Relaxed surfaces of HfO2 (P42/nmc)

Miller indices refer to the conventional cell with roughly a = 3.6 Å, c = 5.2 Å. A slab's termination, or an adsorbate's site, needn't be the most stable one. Unless it was free, the lattice is the bulk crystal's, which may come from another functional.

A (103) slab (14 Hf and 28 O atoms), relaxed in r2SCAN+rVV10:
42
Lattice="3.5687 0 0 0 11.8916 0 0 0 27.7241" pbc="T T F"
O 0.892 11.822 7.445
Hf 2.677 0.222 8.354
O 2.677 2.227 8.755
O 0.892 8.171 9.01
O 0.892 0.6 9.862
Hf 2.677 8.565 9.854
O 2.677 10.602 9.855
Hf 0.892 2.598 10.071
O 0.892 4.764 10.526
O 2.677 3.015 11.108
O 2.677 7.212 11.393
O 0.892 9.231 11.4
Hf 0.892 11.262 11.444
Hf 2.677 5.159 11.571
O 0.892 1.59 12.129
O 2.677 11.633 12.392
O 0.892 5.926 12.903
Hf 0.892 7.989 12.99
Hf 2.677 2.013 13.087
O 2.677 4.11 13.327
O 2.677 8.372 13.871
O 0.892 10.278 13.853
O 0.892 2.648 14.397
Hf 0.892 4.745 14.637
Hf 2.677 10.661 14.734
O 2.677 0.832 14.821
O 0.892 7.016 15.332
O 2.677 5.168 15.595
Hf 0.892 1.599 16.153
Hf 2.677 7.388 16.28
O 2.677 9.419 16.324
O 0.892 11.438 16.331
O 0.892 3.743 16.616
O 2.677 1.994 17.198
Hf 2.677 4.16 17.653
O 2.677 6.158 17.862
O 0.892 8.047 17.869
Hf 0.892 10.084 17.87
O 2.677 10.479 18.714
O 0.892 4.531 18.969
Hf 0.892 6.536 19.371
O 2.677 6.827 20.279

A (102) slab (10 Hf and 20 O atoms), relaxed in r2SCAN+rVV10:
30
Lattice="3.5687 0 0 0 8.8165 0 0 0 24.4275" pbc="T T F"
O 2.677 0.801 6.71
Hf 0.892 0.415 7.406
O 0.892 7.278 7.391
O 0.892 2.592 7.781
O 2.677 5.278 8.192
Hf 2.677 3.349 8.498
Hf 0.892 6.283 9.022
O 0.892 0.163 9.474
O 0.892 4.229 9.738
O 2.677 7.066 10.055
O 2.677 2.289 10.246
Hf 2.677 0.226 10.696
Hf 0.892 3.307 11.502
O 0.892 1.119 11.869
O 0.892 5.526 12.023
O 2.677 3.738 12.405
O 2.677 8.145 12.559
Hf 2.677 5.957 12.926
Hf 0.892 0.221 13.731
O 0.892 6.975 14.182
O 0.892 2.198 14.373
O 2.677 5.035 14.689
O 2.677 0.284 14.953
Hf 2.677 2.981 15.406
Hf 0.892 5.915 15.93
O 0.892 3.986 16.235
O 2.677 6.672 16.646
Hf 2.677 0.033 17.022
O 2.677 1.986 17.037
O 0.892 8.463 17.718
